Relaxed surfaces of LaSi2 (I41/amd)

Miller indices refer to the conventional cell with roughly a = 4.3 Å, c = 13.8 Å. A slab's termination, or an adsorbate's site, needn't be the most stable one. Unless it was free, the lattice is the bulk crystal's, which may come from another functional.

A (112) slab (10 La and 20 Si atoms), relaxed in r2SCAN:
30
Lattice="6.1955 0 0 0 7.5028 0 0 0 27.8883" pbc="T T F"
Si 3.841 0.065 7.839
Si 5.452 3.816 7.839
La 0.779 1.137 8.393
La 2.318 4.888 8.393
Si 3.832 2.231 8.662
Si 5.461 5.983 8.662
Si 2.387 2.621 10.623
Si 0.711 6.372 10.623
La 5.415 3.683 11.14
La 3.879 7.435 11.14
Si 0.799 1.007 11.573
Si 2.299 4.759 11.573
Si 5.439 1.365 13.458
Si 3.854 5.117 13.458
La 2.32 2.43 13.944
La 0.777 6.181 13.944
Si 5.439 3.494 14.431
Si 3.854 7.245 14.431
Si 2.299 0.101 16.316
Si 0.799 3.852 16.316
La 5.415 1.176 16.748
La 3.879 4.927 16.748
Si 2.387 2.238 17.265
Si 0.711 5.99 17.265
Si 3.832 2.628 19.226
Si 5.461 6.379 19.226
La 0.779 3.723 19.495
La 2.318 7.474 19.495
Si 5.452 1.043 20.049
Si 3.841 4.794 20.049

A (110) slab (20 La and 40 Si atoms), relaxed in r2SCAN:
60
Lattice="6.1955 0 0 0 13.6668 0 0 0 31.1287" pbc="T T F"
Si 5.516 3.976 7.952
La 2.323 5.125 8.008
Si 5.326 6.274 7.952
Si 3.877 2.827 9.275
Si 0.77 7.423 9.275
Si 3.848 0.515 9.365
Si 0.799 9.735 9.365
La 0.811 1.699 9.457
La 3.836 8.551 9.457
Si 5.392 10.796 10.83
Si 5.45 13.121 10.83
Si 2.397 3.957 10.908
Si 2.25 6.293 10.908
La 5.421 5.125 10.972
La 2.323 11.958 10.986
Si 0.794 2.876 12.445
Si 3.852 7.374 12.445
Si 0.729 0.545 12.454
La 3.875 1.701 12.487
La 0.772 8.549 12.487
Si 3.917 9.705 12.454
Si 5.42 3.957 14.024
La 2.323 5.125 14.025
Si 5.422 6.293 14.024
Si 2.343 10.792 14
La 5.421 11.958 14.036
Si 2.303 13.125 14
Si 3.854 0.539 15.555
La 0.767 1.708 15.564
Si 3.854 2.878 15.573
Si 0.793 7.372 15.573
La 3.88 8.542 15.564
Si 0.793 9.711 15.555
Si 2.303 3.959 17.129
La 5.421 5.125 17.093
Si 2.343 6.291 17.129
Si 5.422 10.791 17.105
La 2.323 11.958 17.104
Si 5.42 13.126 17.105
La 3.875 1.716 18.642
La 0.772 8.534 18.642
Si 0.794 0.541 18.684
Si 0.729 2.872 18.674
Si 3.917 7.378 18.674
Si 3.852 9.709 18.684
La 2.323 5.125 20.143
Si 2.25 10.79 20.22
La 5.421 11.958 20.157
Si 2.397 13.127 20.22
Si 5.45 3.962 20.299
Si 5.392 6.288 20.299
La 0.811 1.718 21.672
La 3.836 8.532 21.672
Si 3.848 2.901 21.764
Si 0.799 7.349 21.764
Si 3.877 0.59 21.853
Si 0.77 9.66 21.853
La 2.323 11.958 23.121
Si 5.326 10.809 23.177
Si 5.516 13.108 23.177

A (105) slab (10 La and 20 Si atoms), relaxed in r2SCAN:
30
Lattice="4.3809 0 0 -2.1904 12.9091 0 0 0 25.8362" pbc="T T F"
Si 1.096 8.644 7.804
La 3.286 6.156 8.061
Si 1.094 3.763 8.17
Si 1.095 1.312 8.312
La 1.094 11.764 8.541
Si -1.095 9.371 8.666
Si 1.095 5.012 10.153
La 3.285 2.572 10.269
Si 1.094 0.214 10.422
Si -1.096 10.644 10.647
La 1.096 8.133 10.906
Si 3.286 5.66 11.071
Si 1.095 1.364 12.474
La 1.093 11.81 12.606
Si -1.095 9.376 12.751
Si -1.095 6.852 13.085
La 1.097 4.418 13.231
Si 3.286 1.955 13.363
Si -1.095 10.568 14.765
La 1.095 8.095 14.93
Si 3.286 5.584 15.189
Si 3.287 3.105 15.414
La 1.096 0.747 15.567
Si 1.096 11.216 15.683
Si -1.095 6.857 17.17
La 1.096 4.464 17.295
Si 3.286 2.007 17.524
Si 1.097 12.464 17.667
La -1.096 10.072 17.775
Si 1.095 7.584 18.032

A (103) slab (10 La and 20 Si atoms), relaxed in r2SCAN:
30
Lattice="4.3809 0 0 -2.1904 9.4804 0 0 0 30.6015" pbc="T T F"
Si 1.095 6.652 7.93
Si 3.286 1.405 8.644
La 3.286 4.509 8.583
Si 1.095 2.284 9.258
La -1.095 8.509 9.288
Si 1.095 6.233 10.166
Si 1.095 3.93 10.946
La 3.286 1.585 11.745
Si 1.095 7.923 11.787
Si -1.095 8.734 12.504
La -1.095 5.566 12.551
Si 1.095 3.278 13.265
Si 1.095 0.947 14.119
Si 1.095 4.899 14.94
La 1.095 8.054 14.928
La 3.286 2.538 15.674
Si -1.095 5.693 15.661
Si 1.095 0.165 16.482
Si -1.095 7.314 17.337
Si 1.095 1.859 18.097
La 1.095 5.026 18.05
Si 3.286 2.669 18.815
La 1.095 9.007 18.856
Si -1.095 6.663 19.655
Si 3.286 4.359 20.435
La 1.095 2.083 21.313
Si -1.095 8.309 21.344
La 1.095 6.083 22.018
Si 1.095 9.188 21.957
Si 3.286 3.94 22.672
